Relaxed structures from a DFT study of interstitial H in amorphous In-Ga-Zn oxide (In:Ga:Zn = 4:1:1)

They can include metastable forms and reference structures, such as a clean host or a free molecule. Learned potentials proposed many of the starting structures, and made any amorphous part.

A periodic cell (Ga12HIn48O102Zn12, charge -1), relaxed in HSE06:
175
Lattice="13.239 0 0 0 13.239 0 0 0 13.239" pbc="T T T"
O 7.1 5.456 0.034
Ga 11.793 6.513 0.201
O 10.634 10.938 0.28
O 5.631 7.878 0.529
O 11.181 4.837 0.63
O 8.218 8.567 0.65
O 1.601 1.993 0.723
In 0.486 3.857 0.841
O 3.443 10.017 0.788
O 6.554 11.908 0.825
O 3.76 13.21 0.845
O 11.674 8.222 0.871
Zn 8.6 1.996 1.041
O 0.309 5.973 1
O 8.94 0.036 1.12
In 5.325 4.487 1.099
In 3.636 7.893 1.109
In 13.029 0.831 1.395
In 0.024 9.392 1.48
In 4.61 11.475 1.5
O 6.87 2.78 1.728
In 7.264 7.172 1.821
O 3.617 5.74 1.897
O 4.309 2.834 2.079
O 8.925 5.471 2.093
O 12.473 2.718 2.249
In 10.665 11.534 2.238
Ga 7.674 12.405 2.199
In 2.824 1.153 2.263
O 1.497 8.232 2.328
O 1.217 13.017 2.462
In 10.798 4.334 2.608
O 11.557 0.051 2.666
O 9.409 2.684 2.804
O 6.178 5.558 2.794
Ga 5.775 1.81 2.948
O 12.37 10.563 2.936
O 8.82 11.189 3.014
Zn 3.019 3.946 3.062
O 1.143 4.451 3.072
In 0.618 6.462 3.128
O 11.731 6.053 3.247
O 4.081 8.262 3.151
In 7.751 4.186 3.288
O 5.115 11.123 3.41
O 6.927 0.202 3.525
O 7.238 8.465 3.516
O 4.429 0.642 3.651
In 4.385 6.267 3.891
In 10.812 1.533 3.959
O 2.234 2.166 4.126
In 0.217 12.395 4.132
In 0.184 3.012 4.253
In 2.339 8.821 4.27
O 6.624 2.68 4.443
In 5.471 9.233 4.392
In 8.479 9.764 4.509
O 11.235 3.598 4.637
Ga 11.255 7.169 4.564
O 13.013 7.828 4.597
O 3.98 4.374 4.703
O 10.385 8.811 4.686
O 2.297 6.75 4.817
O 1.204 10.451 4.796
Ga 5.712 12.28 4.773
O 12.709 1.142 4.85
Ga 3.257 0.771 5.128
O 8.272 5.168 5.072
In 12.418 9.745 5.058
O 9.669 0.391 5.23
O 6.69 10.7 5.374
In 7.876 1.308 5.46
O 5.373 7.243 5.454
O 12.026 11.693 5.538
O 1.72 13.039 5.548
Zn 5.325 3.386 5.675
O 3.742 9.563 5.688
O 4.191 12.487 5.925
Zn 2.739 3.483 6.06
In 9.906 4.618 6.239
Zn 2.593 11.173 6.226
O 10.738 6.603 6.253
O 6.625 13.218 6.348
O 4.042 1.969 6.389
O 0.811 3.093 6.368
In 6.986 6.218 6.382
O 9.146 10.547 6.426
Ga 2.136 6.383 6.646
In 10.389 12.225 6.666
In 0.498 0.952 6.764
O 8.754 2.731 6.797
O 7.898 8.056 6.755
O 0.39 5.862 7.015
In 9.876 8.598 7.034
O 6.058 4.322 7.143
Zn 4.533 8.318 7.084
O 12.05 8.979 7.116
Zn 7.235 10.885 7.235
O 3.006 4.909 7.309
Zn 12.302 7.089 7.488
In 4.964 0.455 7.588
O 11.374 3.832 7.565
Ga 13.177 4.185 7.604
O 11.936 0.685 7.683
O 2.732 7.747 7.704
O 1.514 11.165 7.887
In 10.364 2.094 8.036
O 8.718 5.286 8.038
O 5.708 6.82 8.116
O 5.749 9.648 8.174
O 9.538 0.158 8.29
O 1.852 0.947 8.325
In 7.512 3.566 8.489
In 13.044 10.253 8.536
O 11.037 11.073 8.483
In 4.596 5.096 8.604
O 6.306 1.6 8.867
In 7.088 8.162 8.857
O 4.209 12.454 9.019
O 9.166 8.495 9.106
O 7.676 11.43 9.072
O 0.511 3.862 9.302
O 11.524 6.835 9.268
In 7.856 0.286 9.509
Zn 1.92 2.491 9.462
In 2.054 12.434 9.478
In 11.454 12.94 9.477
O 8.937 2.424 9.658
O 0.505 8.598 9.716
In 9.703 6.042 9.784
In 2.525 7.91 9.762
In 5.028 10.729 9.79
In 9.482 10.424 9.898
O 3.562 3.408 9.952
O 6.148 4.307 9.997
O 13.16 11.84 10.114
O 3.533 6.156 10.182
O 3.266 9.709 10.283
O 11.438 1.587 10.508
Zn 5.277 2.476 10.461
Ga 12.253 7.921 10.569
O 10.754 4.422 10.668
H 8.209 5.866 10.736
O 6.487 7.87 10.868
O 1.414 1.381 11.024
In 12.814 4.583 10.979
O 10.39 12.068 11.031
Ga 10.059 2.779 11.121
O 11.293 9.368 11.166
Ga 3.194 4.681 11.272
O 7.695 0.113 11.539
In 6.178 5.91 11.472
O 2.556 12.11 11.466
Ga 12.945 1.469 11.649
O 4.831 1.136 11.724
O 12.823 6.598 11.748
O 5.605 10.89 11.745
O 8.533 10.169 11.793
In 12.227 11.284 12.006
O 1.573 4.718 12.087
In 2.508 10.167 12.206
Zn 5.932 12.836 12.225
In 2.899 0.721 12.347
O 10.141 6.799 12.341
O 12.645 3.084 12.434
O 4.639 4.758 12.389
O 2.558 7.96 12.468
In 6.695 9.228 12.521
In 8.967 12.113 12.587
O 9.181 3.009 12.703
Zn 1.374 6.58 12.733
O 12.574 0.066 12.783
In 9.986 8.877 12.911
O 0.522 10.291 12.962
In 9.161 5.101 13.196
